Computed properties of Ge3S2Te4 (P3m1)

This crystal was derived from Hf3S2Te4 (P3m1; itself a constructed crystal) by replacing Hf by Ge.

We optimised the atoms and lattice with plane-wave r2SCAN+D3(BJ) in VASP, keeping the symmetry. We then ran the hybrid HSE06+D3(BJ) (VASP) on the result. For comparison we relaxed it with rev-vdW-DF2 (VASP).

Computing times, on virtual CPUs of a shared Intel Xeon server
Method | k-points | One run
r2SCAN+D3(BJ) (VASP) | 11×11×2 | not given
r2SCAN+D3(BJ) (GPAW) | 11×11×2 | 1.7 min on 8 CPUs
rev-vdW-DF2 (VASP) | 11×11×2 | not given
MS-PBEl (VASP) | 11×11×2 | not given
r2SCAN+rVV10 (VASP) | 11×11×2 | not given
HSE06+D3(BJ) (VASP) | 10×10×2 | not given
One run is the wall time to compute the 9-atom cell from scratch, at fixed geometry with those k-points, plus any analysis of its bands, orbitals and charges, which differs between methods. HSE06+D3(BJ) (VASP) takes its exact exchange from every second k-point along each axis.

The formation energy's elemental references include the S8 molecule. HSE06+D3(BJ) tends to make a metal's bands too wide and its moments too large, so a GGA is often nearer to measurement. The density of states is a broadened average over interpolated bands, and can be 20% or more from the value at the Fermi level itself.

data_Ge3S2Te4
_symmetry_space_group_name_H-M 'P3m1'
_symmetry_Int_Tables_number 156
_cell_length_a 3.662
_cell_length_b 3.662
_cell_length_c 19.529
_cell_angle_alpha 90
_cell_angle_beta 90
_cell_angle_gamma 120
loop_
_atom_site_label
_atom_site_fract_x
_atom_site_fract_y
_atom_site_fract_z
S1 0.6667 0.3333 0.0625
S2 0.6667 0.3333 0.7362
Te1 0.3333 0.6667 0.2174
Te2 0.3333 0.6667 0.5743
Te3 0.3333 0.6667 0.9007
Te4 0.6667 0.3333 0.4001
Ge1 0 0 0.9947
Ge2 0 0 0.3078
Ge3 0 0 0.6691

Property | r2SCAN+D3(BJ) | HSE06+D3(BJ) | rev-vdW-DF2
Formation energy (eV/atom) | 0.024 | n/a | −0.024
Volume per atom (Å³) | 25.20 | n/a | 24.75
Density of states at E_F (states/eV per atom) | 0.61 | 0.48 | 0.72

It has no band gap in r2SCAN+D3(BJ), and the states at the Fermi level are mainly Te p. It has none in HSE06+D3(BJ) either.

In r2SCAN+D3(BJ) it is unstable against its elements.